Relaxed surfaces of Mn3FeSi4 (R3)

Miller indices refer to the conventional cell with roughly a = 6.3 Å, c = 7.7 Å. A slab's termination, or an adsorbate's site, needn't be the most stable one. Unless it was free, the lattice is the bulk crystal's, which may come from another functional.

A (10-11) slab (3 Fe, 9 Mn and 12 Si atoms, net moment 24.7 μB), relaxed in r2SCAN with the first 8 atoms held:
24
Lattice="4.5269 0 0 -0.0269 4.5268 0 0 0 26.6006" pbc="T T F"
Fe 2.282 2.295 11.667
Si 3.227 0.1 11.755
Si 0.081 2.378 12.6
Mn 1.029 0.044 12.693
Mn 3.302 1.022 13.949
Si 2.351 3.214 13.999
Si 0.965 0.97 14.888
Mn 0.011 3.302 14.934
Si 3.259 4.438 7.225
Fe 2.322 2.158 7.286
Si 0.102 2.392 7.953
Mn 1.063 0.078 8.128
Mn 3.32 1.052 9.422
Si 2.373 3.26 9.506
Si 0.985 1.021 10.336
Mn 0.045 3.338 10.399
Fe 2.265 2.261 16.196
Si 3.215 0.059 16.32
Si 0.057 2.341 17.123
Mn 1.013 0.024 17.21
Mn 3.284 0.977 18.533
Si 2.334 3.168 18.58
Si 1.004 1.099 19.448
Mn 0.015 3.367 19.468

A (10-11) slab (3 Fe, 9 Mn and 12 Si atoms, net moment 25.2 μB), relaxed in r2SCAN with the first 8 atoms held:
24
Lattice="4.5269 0 0 -0.0269 4.5268 0 0 0 26.6046" pbc="T T F"
Mn 3.329 1.049 11.667
Si 2.378 3.241 11.717
Si 0.991 0.997 12.606
Mn 0.038 3.329 12.652
Fe 2.282 2.295 13.912
Si 3.227 0.1 14
Si 0.081 2.378 14.844
Mn 1.029 0.044 14.938
Mn 3.36 1.198 7.155
Si 2.343 3.421 7.234
Si 1.047 1.036 7.938
Mn 0.072 3.358 8.109
Fe 2.308 2.298 9.411
Si 3.257 0.098 9.486
Si 0.109 2.39 10.285
Mn 1.055 0.084 10.379
Mn 3.29 1.016 16.223
Si 2.341 3.225 16.271
Si 0.954 0.964 17.136
Mn 0.008 3.281 17.18
Fe 2.246 2.283 18.453
Si 3.265 0.085 18.678
Si -0.001 2.211 19.408
Mn 1.019 4.442 19.467

A (11-20) slab (4 Fe, 12 Mn and 16 Si atoms, net moment 34.3 μB), relaxed in r2SCAN with the first 10 atoms held:
32
Lattice="4.5269 0 0 -0.0538 6.3827 0 0 0 26.728" pbc="T T F"
Mn 1.056 2.435 11.678
Mn 3.329 4.015 11.87
Fe 2.335 0.103 12.568
Si 0.991 4.645 12.568
Si 0.135 0.823 13.167
Si 2.405 2.405 13.561
Mn 0.065 3.13 14.158
Si 3.227 5.001 14.188
Mn 1.029 5.626 14.888
Mn 3.356 0.823 15.08
Si 2.421 2.82 7.064
Si 3.26 5.008 7.746
Mn 0.149 3.097 7.77
Mn 1.028 5.581 8.398
Mn 3.291 0.905 8.545
Si 0.991 1.427 9.286
Fe 2.305 3.3 9.438
Si 0.114 4.034 9.98
Si 2.372 5.593 10.339
Mn 0.041 6.337 10.947
Si 3.26 1.805 10.977
Si 1.022 1.45 15.772
Fe 2.3 3.29 15.787
Si 0.096 3.996 16.407
Si 2.379 5.577 16.732
Mn 0.05 6.299 17.329
Si 3.24 1.85 17.434
Mn 1.018 2.339 18.236
Mn 3.294 4.102 18.404
Fe 2.345 0.15 18.886
Si 1.012 4.575 19.146
Si 0.09 0.324 19.716

A (01-12) slab (4 Fe, 12 Mn and 16 Si atoms, net moment 33.5 μB), relaxed in r2SCAN with the first 14 atoms held:
32
Lattice="4.5269 0 0 0 6.421 0 0 0 26.689" pbc="T T F"
Si 2.351 2.218 10.926
Mn 1.002 4.101 10.957
Mn 0.011 1.621 11.651
Fe 2.255 0 11.816
Mn 3.275 3.909 12.537
Si 0.054 5.822 12.536
Si 0.938 3.21 13.166
Si 3.173 1.591 13.523
Mn 0.975 0.891 14.148
Si 2.324 5.428 14.118
Mn 4.511 4.832 14.843
Fe 2.228 3.21 15.007
Mn 3.248 0.699 15.728
Si 0.027 2.612 15.727
Si 3.451 2.045 7.221
Mn 1.123 1.107 7.715
Si 2.26 5.435 7.816
Mn 4.511 4.811 8.337
Fe 2.242 3.29 8.713
Mn 3.303 0.683 9.329
Si 0.058 2.635 9.362
Si 0.961 6.415 9.949
Si 3.217 4.832 10.336
Si 0.908 6.413 16.35
Si 3.17 4.783 16.709
Mn 0.964 4.115 17.29
Si 2.329 2.222 17.381
Fe 2.268 6.419 18.145
Mn 0.026 1.682 18.154
Si 0.009 5.815 18.886
Mn 3.084 3.916 18.956
Si 0.794 3.594 19.667

A (3-1-21) slab (6 Fe, 18 Mn and 24 Si atoms, net moment 52.2 μB), relaxed in r2SCAN with the first 16 atoms held:
48
Lattice="4.5269 0 0 0.0808 10.098 0 0 0 25.0338" pbc="T T F"
Mn 0.092 1.595 11.239
Si 1.072 6.715 11.199
Mn 1.137 9.093 11.34
Si 0.162 4.097 11.445
Si 2.432 2.472 11.575
Mn 3.409 7.534 11.661
Fe 2.362 4.97 11.784
Si 3.335 9.909 11.806
Si 1.018 0.664 13.228
Mn 0.119 5.641 13.269
Mn 1.083 3.042 13.37
Si 0.189 8.143 13.475
Si 2.459 6.518 13.604
Mn 3.356 1.483 13.69
Si 3.281 3.857 13.835
Fe 2.389 9.016 13.813
Si 1.02 8.618 6.991
Mn 0.198 3.669 7.133
Mn 1.047 0.949 7.217
Si 4.493 6.24 7.293
Si 2.512 4.407 7.436
Mn 3.331 9.435 7.539
Si 3.27 1.803 7.67
Fe 2.253 6.932 7.88
Si 1.09 2.695 9.138
Mn 0.122 7.677 9.225
Mn 1.118 5.089 9.256
Si 0.076 0.047 9.408
Mn 3.406 3.452 9.619
Si 2.453 8.537 9.572
Fe 2.313 0.917 9.758
Si 3.317 5.832 9.784
Si 1.035 4.712 15.255
Mn 0.168 9.681 15.306
Mn 1.135 7.096 15.417
Si 0.108 2.07 15.508
Si 2.388 0.459 15.636
Mn 3.372 5.523 15.748
Si 3.361 7.905 15.816
Fe 2.307 2.94 15.856
Mn 4.456 3.679 17.299
Si 1.054 8.696 17.443
Mn 0.977 1.018 17.468
Si 0.251 6.258 17.632
Si 2.188 4.477 17.723
Fe 2.491 6.863 17.682
Mn 3.342 9.513 17.833
Si 3.18 1.836 17.969

A (11-23) slab (6 Fe, 18 Mn and 24 Si atoms, net moment 51.8 μB), relaxed in r2SCAN with the first 16 atoms held:
48
Lattice="4.5269 0 0 0.0269 10.1464 0 0 0 25.02" pbc="T T F"
Mn 3.302 4.492 11.22
Si 2.378 9.488 11.179
Fe 2.282 7.103 11.326
Si 3.2 1.981 11.427
Si 0.965 3.631 11.598
Mn 0.038 8.693 11.68
Mn 1.002 1.119 11.8
Si 0.081 6.308 11.821
Mn 3.275 0.441 13.24
Si 2.351 5.437 13.199
Fe 2.255 3.051 13.345
Si 3.2 8.076 13.447
Si 0.965 9.726 13.618
Mn 4.538 4.642 13.699
Si 0.054 2.257 13.841
Mn 1.002 7.215 13.82
Mn 3.114 2.375 7.109
Si 2.369 7.364 7.166
Si 3.39 10.107 7.321
Fe 2.329 5.047 7.408
Si 0.856 1.689 7.493
Mn 0.074 6.595 7.589
Si 0.11 4.187 7.67
Mn 1.139 9.288 7.74
Si 2.357 3.371 9.175
Mn 3.363 8.553 9.168
Fe 2.244 1.015 9.279
Si 3.267 6.077 9.455
Si 1.023 7.685 9.551
Mn 0.027 2.61 9.672
Si 0.06 0.234 9.795
Mn 1.04 5.173 9.759
Si 2.33 1.375 15.229
Mn 3.245 6.541 15.276
Fe 2.239 9.134 15.347
Si 3.228 4.022 15.496
Si 0.929 5.669 15.613
Mn 4.523 0.6 15.741
Si 0.023 8.373 15.842
Mn 1.025 3.171 15.879
Mn 3.337 2.45 17.335
Fe 2.326 5.216 17.326
Si 2.332 7.6 17.368
Si 3.011 10.055 17.459
Si 1.064 1.654 17.765
Mn 0.053 6.713 17.801
Si 0.111 4.329 17.884
Mn 0.756 9.386 17.9

A (02-21) slab (4 Fe, 12 Mn and 16 Si atoms, net moment 35.3 μB), relaxed in r2SCAN with the first 14 atoms held:
32
Lattice="6.3829 0 0 -3.1533 5.5496 0 0 0 24.4522" pbc="T T F"
Si 3.975 0.253 10.433
Si 1.782 1.985 10.455
Si -1.747 4.731 10.458
Mn -0.101 0.867 11.211
Mn 3.987 2.425 11.237
Fe 0.083 3.666 11.214
Si 2.384 4.168 12.075
Mn 2.388 0.486 12.377
Si 4.598 1.039 13.077
Si 0.784 2.11 13.051
Si -1.409 3.842 13.074
Mn 3.091 2.724 13.83
Fe -3.108 5.524 13.832
Mn 0.795 4.282 13.856
Mn -0.777 2.312 7.151
Si 1.436 2.839 7.839
Si 4.95 0.165 7.873
Si 4.033 3.921 7.877
Mn 0.787 0.586 8.58
Fe 3.312 1.825 8.614
Mn -0.054 4.544 8.569
Si -0.79 2.326 9.482
Mn 2.428 4.167 9.74
Si 2.331 0.435 14.663
Mn -0.803 2.354 14.948
Si 4.965 0.116 15.717
Si 1.426 3.005 15.768
Si 3.899 3.988 15.874
Fe 3.327 1.768 16.275
Mn 0.78 0.77 16.554
Mn -0.184 4.658 16.597
Si -1.125 2.514 17.401

A (0001) slab (4 Fe, 12 Mn and 16 Si atoms, net moment 35.1 μB), relaxed in r2SCAN with the first 14 atoms held:
32
Lattice="6.421 0 0 3.2105 5.5607 0 0 0 24.322" pbc="T T F"
Mn 2.512 0.422 10.564
Mn 4.8 1.964 10.564
Mn 2.32 3.175 10.564
Si 7.02 1.492 11.313
Si 4.203 4.296 11.313
Si 8.04 5.333 11.313
Fe 6.421 3.707 11.986
Si 3.21 1.854 12.336
Mn 1.589 0.111 13.162
Mn 5.53 1.321 13.162
Mn 2.512 4.129 13.162
Si 7.414 2.443 13.911
Si 4.83 3.48 13.911
Si 7.02 5.199 13.911
Si 0 0 7.127
Mn 5.777 2.273 7.93
Mn 7.985 3.866 7.93
Mn 5.501 4.982 7.93
Si 4.246 0.589 8.639
Si 1.598 1.589 8.639
Si 3.788 3.382 8.639
Fe 0 0 9.503
Si 6.421 3.707 9.752
Fe 3.21 1.854 14.612
Si 0 0 14.866
Mn 5.73 2.244 15.796
Mn 8.033 3.841 15.796
Mn 5.499 5.037 15.796
Si 4.197 0.594 16.568
Si 1.627 1.629 16.568
Si 3.808 3.338 16.568
Fe 0 0 17.046

A (2-1-13) slab (6 Fe, 18 Mn and 24 Si atoms, net moment 50.8 μB), relaxed in r2SCAN with the first 20 atoms held:
48
Lattice="4.5269 0 0 -0.0269 10.1464 0 0 0 27.5695" pbc="T T F"
Mn 0.038 0.479 11.413
Mn 3.302 2.93 11.534
Mn 1.002 6.666 11.993
Fe 2.255 9.139 12.079
Si 0.965 2.465 12.351
Si 2.351 4.869 12.557
Si 0.054 8.797 12.951
Si 3.2 1.04 13.199
Mn 0.011 4.531 13.433
Mn 3.275 6.981 13.553
Mn 1.002 0.571 14.013
Fe 2.255 3.044 14.099
Si 0.938 6.516 14.371
Si 2.324 8.921 14.576
Si 0.054 2.702 14.97
Si 3.173 5.091 15.218
Mn -0.016 8.582 15.452
Mn 3.275 0.886 15.573
Mn 0.975 4.622 16.032
Fe 2.228 7.095 16.118
Si 3.149 8.698 7.127
Mn 0.89 8.768 7.93
Fe 2.364 0.734 8.169
Si 2.274 6.902 8.519
Si 0.127 0.784 8.86
Si 3.259 2.911 9.071
Mn 0.006 6.564 9.321
Mn 3.279 9.062 9.556
Mn 1.065 2.67 9.939
Fe 2.318 5.038 10.006
Si 0.954 8.575 10.335
Si 2.361 0.828 10.61
Si 0.115 4.719 10.852
Si 3.208 7.16 11.172
Si 0.935 0.407 16.367
Si 2.37 2.863 16.725
Si 0.02 6.747 16.957
Si 3.163 9.103 17.247
Mn 0.058 2.512 17.582
Mn 3.268 4.929 17.596
Mn 0.947 8.673 17.989
Fe 2.249 0.937 18.089
Si 0.945 4.619 18.486
Si 2.269 6.805 18.605
Si 4.509 0.581 18.989
Mn 4.494 6.707 19.534
Mn 2.989 8.939 19.664
Si 0.701 8.946 20.466
